Relaxed crystal structures

CaNi2GeP (I4mm), relaxed in r2SCAN:
{"group": "I4mm", "cell": {"a": 3.955, "c": 9.736}, "sites": [["Ca", "2a", 0, 0, 0], ["Ni", "4b", 0, 0.5, 0.2407], ["Ge", "2a", 0, 0, 0.3714], ["P", "2a", 0, 0, 0.63]]}

CaAu2Ge2 (I4/mmm), relaxed in r2SCAN:
{"group": "I4/mmm", "cell": {"a": 4.456, "c": 10.295}, "sites": [["Ca", "2a", 0, 0, 0], ["Au", "4d", 0, 0.5, 0.25], ["Ge", "4e", 0, 0, 0.3818]]}

CaMg4Ge3 (P4/mmm), relaxed in r2SCAN:
{"group": "P4/mmm", "cell": {"a": 4.467, "c": 8.777}, "sites": [["Ca", "1a", 0, 0, 0], ["Mg", "4i", 0, 0.5, 0.3172], ["Ge", "2h", 0.5, 0.5, 0.1424], ["Ge", "1b", 0, 0, 0.5]]}

LiCaMg3Ge3 (Pmm2), relaxed in r2SCAN:
{"group": "Pmm2", "cell": {"a": 4.376, "b": 4.414, "c": 8.815}, "sites": [["Ca", "1a", 0, 0, 0], ["Li", "1b", 0, 0.5, 0.3177], ["Mg", "1c", 0.5, 0, 0.3152], ["Mg", "1b", 0, 0.5, 0.6665], ["Mg", "1c", 0.5, 0, 0.6729], ["Ge", "1d", 0.5, 0.5, 0.1325], ["Ge", "1d", 0.5, 0.5, 0.8582], ["Ge", "1a", 0, 0, 0.4929]]}

Li3CaMg2Ge3 (P-4m2), relaxed in r2SCAN:
{"group": "P-4m2", "cell": {"a": 4.329, "c": 9.09}, "sites": [["Ca", "1a", 0, 0, 0], ["Li", "2g", 0, 0.5, 0.306], ["Mg", "2g", 0, 0.5, 0.6935], ["Ge", "2f", 0.5, 0.5, 0.1342], ["Ge", "1d", 0, 0, 0.5], ["Li", "1c", 0.5, 0.5, 0.5]]}

CaCd2Ge2 (I4/mmm), relaxed in r2SCAN:
{"group": "I4/mmm", "cell": {"a": 4.4, "c": 11.819}, "sites": [["Ca", "2a", 0, 0, 0], ["Cd", "4d", 0, 0.5, 0.25], ["Ge", "4e", 0, 0, 0.3946]]}

CaMg4Ag2Ge2 (P4/mmm), relaxed in r2SCAN:
{"group": "P4/mmm", "cell": {"a": 4.331, "c": 9.748}, "sites": [["Ca", "1a", 0, 0, 0], ["Mg", "4i", 0, 0.5, 0.3007], ["Ge", "2h", 0.5, 0.5, 0.1278], ["Ag", "1b", 0, 0, 0.5], ["Ag", "1d", 0.5, 0.5, 0.5]]}

CaMg4GeSi2 (P4/mmm), relaxed in r2SCAN:
{"group": "P4/mmm", "cell": {"a": 4.445, "c": 8.69}, "sites": [["Ca", "1a", 0, 0, 0], ["Mg", "4i", 0, 0.5, 0.3143], ["Si", "2h", 0.5, 0.5, 0.137], ["Ge", "1b", 0, 0, 0.5]]}

CaMg2Ag2Ge3 (P-4m2), relaxed in r2SCAN:
{"group": "P-4m2", "cell": {"a": 4.354, "c": 8.748}, "sites": [["Ca", "1a", 0, 0, 0], ["Ag", "2g", 0, 0.5, 0.3136], ["Mg", "2g", 0, 0.5, 0.6732], ["Ge", "2f", 0.5, 0.5, 0.1367], ["Ge", "1d", 0, 0, 0.5]]}

CaPdGe3 (I4mm), relaxed in r2SCAN:
{"group": "I4mm", "cell": {"a": 4.398, "c": 10.238}, "sites": [["Ca", "2a", 0, 0, 0], ["Pd", "2a", 0, 0, 0.6422], ["Ge", "2a", 0, 0, 0.4037], ["Ge", "4b", 0, 0.5, 0.2573]]}
